Relaxed point defects in LiSi2N3 (Cmc21)

Each is one defect in a periodic cell, named by the atoms that it adds and removes. Nearby atoms may have rearranged, and its site needn't be the most stable one. Unless it was free, the lattice is the bulk crystal's, which may come from another functional.

One N vacancy (Li16N47Si32, net moment 1 μB), relaxed in r2SCAN:
95
Lattice="0 10.5713 0 9.2051 -5.2856 0 0 15.8569 -9.5571" pbc="T T T"
N 6.312 12.473 -8.858
N 1.807 15.134 -8.856
N 7.367 15.112 -8.856
N 2.893 17.758 -8.858
N 6.429 17.768 -8.861
N 1.838 20.398 -8.856
N 7.398 20.419 -8.856
N 2.777 23.054 -8.861
N 4.58 14.701 -8.567
N 4.625 19.987 -8.567
N 0 22.586 -8.58
Li 0 19.296 -8.275
Li 4.596 11.421 -8.231
Si 7.681 11.496 -8.216
Li 0 14.068 -8.245
Si 3.061 14.092 -8.197
Si 6.095 14.082 -8.199
Li 4.609 16.707 -8.231
Si 7.678 16.717 -8.2
Si 1.524 16.781 -8.216
Si 3.11 19.368 -8.199
Si 6.144 19.378 -8.197
Si 1.527 22.003 -8.2
N 6.434 8.662 -6.471
N 1.814 11.304 -6.469
N 7.372 11.308 -6.464
N 2.772 13.948 -6.471
N 6.415 13.95 -6.473
N 1.833 16.594 -6.464
N 7.391 16.59 -6.469
N 2.79 19.235 -6.473
N 4.596 11.762 -6.171
N 0 14.407 -6.17
N 4.609 17.047 -6.171
N 0 19.666 -6.207
Li 4.608 9.729 -5.87
Li 0 12.377 -5.86
Li 4.598 15.015 -5.87
Si 6.136 7.064 -5.808
Si 1.527 9.696 -5.819
Si 7.676 9.713 -5.809
Si 3.069 12.349 -5.808
Si 6.125 12.348 -5.805
Si 1.529 14.999 -5.809
Si 7.678 14.982 -5.819
Li 0 17.639 -5.832
Si 3.08 17.634 -5.805
N 7.388 4.547 -4.087
N 2.775 7.193 -4.078
N 6.431 7.194 -4.083
N 1.817 9.832 -4.087
N 7.382 9.834 -4.076
N 2.774 12.479 -4.083
N 6.43 12.478 -4.078
N 1.823 15.12 -4.076
N 4.606 4.089 -3.801
N 0 6.736 -3.793
N 4.599 9.375 -3.801
N 0 12.029 -3.741
Li 4.595 6.127 -3.499
Li 0 8.77 -3.469
Li 4.61 11.412 -3.499
Li 0 14.076 -3.509
Si 6.132 3.505 -3.418
Si 1.526 6.149 -3.416
Si 7.667 6.144 -3.417
Si 3.073 8.791 -3.418
Si 6.126 8.793 -3.419
Si 1.538 11.43 -3.417
Si 7.679 11.434 -3.416
Si 3.079 14.079 -3.419
N 7.398 0.733 -1.686
N 2.786 3.38 -1.692
N 6.434 3.382 -1.691
N 1.807 6.018 -1.686
N 7.364 6.029 -1.685
N 2.772 8.668 -1.691
N 6.419 8.666 -1.692
N 1.841 11.315 -1.685
N 4.625 1.191 -1.448
N 0 3.806 -1.371
N 4.58 6.477 -1.448
N 0 9.141 -1.417
Li 0 12.371 -1.368
Li 4.598 -0.83 -1.09
Li 4.607 4.456 -1.09
Li 0 7.095 -1.086
Si 7.673 -0.872 -1.022
Si 3.112 1.782 -1.032
Si 6.14 1.779 -1.033
Si 1.532 4.414 -1.022
Si 7.678 4.429 -1.022
Si 3.065 7.064 -1.033
Si 6.093 7.068 -1.032
Si 1.527 9.715 -1.022
